Relaxed point defects in Y4C7 (P21/c)

Each is one defect in a periodic cell, named by the atoms that it adds and removes. Nearby atoms may have rearranged, and its site needn't be the most stable one. Unless it was free, the lattice is the bulk crystal's, which may come from another functional.

One interstitial S atom (C56SY32), relaxed in r2SCAN with the lattice free:
89
Lattice="-7.4956 0.075 0.0053 0.1282 -12.694 -0.0337 -1.8754 -25.3303 13.5394" pbc="T T T"
Y -4.672 -9.682 0.065
Y -0.92 -9.716 0.058
C -6.543 -7.805 0.64
C -0.834 -1.606 0.585
C -4.944 -13.627 0.725
C -2.844 -7.77 0.65
S -4.003 -2.277 0.919
Y -2.868 -12.464 1.466
Y -6.631 -12.38 1.48
Y -0.547 -5.959 1.583
Y -4.351 -5.799 1.557
C -6.113 -7.652 1.875
C -2.404 -7.681 1.889
C -2.412 -4.401 2.015
C -6.395 -4.123 2.075
C -1.018 -10.863 2.37
C -4.682 -10.812 2.386
Y -0.926 -15.202 2.76
C -1.932 -7.421 3.098
C -5.708 -7.309 3.089
C -2.876 -17.111 3.174
Y -4.767 -15.21 3.236
C -6.747 -17.016 3.272
C -5.375 -10.681 3.481
C -1.673 -10.712 3.485
C -2.745 -13.716 3.698
C -6.605 -13.67 3.755
Y -3.815 -8.762 3.909
Y -7.553 -8.744 3.913
C -3.574 -17.167 4.303
C -7.344 -17.107 4.427
C -2.116 -10.462 4.727
C -5.846 -10.437 4.716
C -2.254 -13.959 4.904
C -6.07 -13.886 4.944
Y -4.037 -12.108 5.178
Y -7.836 -12.049 5.177
Y -5.511 -18.76 5.262
Y -1.774 -18.8 5.251
C -7.48 -20.42 6.058
C -3.73 -20.439 6.063
C -5.465 -14.049 6.11
C -1.783 -14.038 6.135
Y -7.375 -15.924 6.648
Y -3.601 -15.988 6.667
Y -5.635 -21.96 6.836
Y -1.887 -21.982 6.845
C -7.555 -23.87 7.409
C -3.824 -23.895 7.413
C -5.502 -17.487 7.419
C -1.768 -17.526 7.424
Y -3.72 -19.183 8.183
Y -7.467 -19.145 8.19
Y -1.509 -25.874 8.377
Y -5.26 -25.833 8.378
C -7.081 -23.981 8.631
C -3.328 -24.029 8.626
C -7.19 -27.478 8.816
C -3.441 -27.531 8.816
C -1.852 -20.763 9.125
C -5.591 -20.748 9.112
Y -5.459 -29.202 9.542
Y -1.675 -29.247 9.569
C -6.617 -24.26 9.841
C -2.858 -24.313 9.832
C -3.917 -27.277 10.04
C -7.654 -27.244 10.052
C -6.252 -20.914 10.222
C -2.523 -20.926 10.234
C -7.287 -30.6 10.372
C -3.565 -30.579 10.446
Y -4.697 -22.864 10.654
Y -8.468 -22.812 10.658
C -4.621 -27.105 11.129
C -8.331 -27.11 11.162
C -6.571 -33.876 11.425
C -2.857 -33.883 11.429
C -2.942 -30.494 11.602
C -6.768 -30.408 11.575
Y -8.458 -32.229 11.907
Y -4.78 -32.245 11.914
Y -6.55 -25.453 12.039
Y -2.787 -25.521 12.079
C -4.643 -36.57 12.817
C -8.447 -36.442 12.797
C -2.422 -30.469 12.821
C -6.313 -30.419 12.809
Y -4.08 -28.654 13.056
Y -8.266 -28.246 13.482
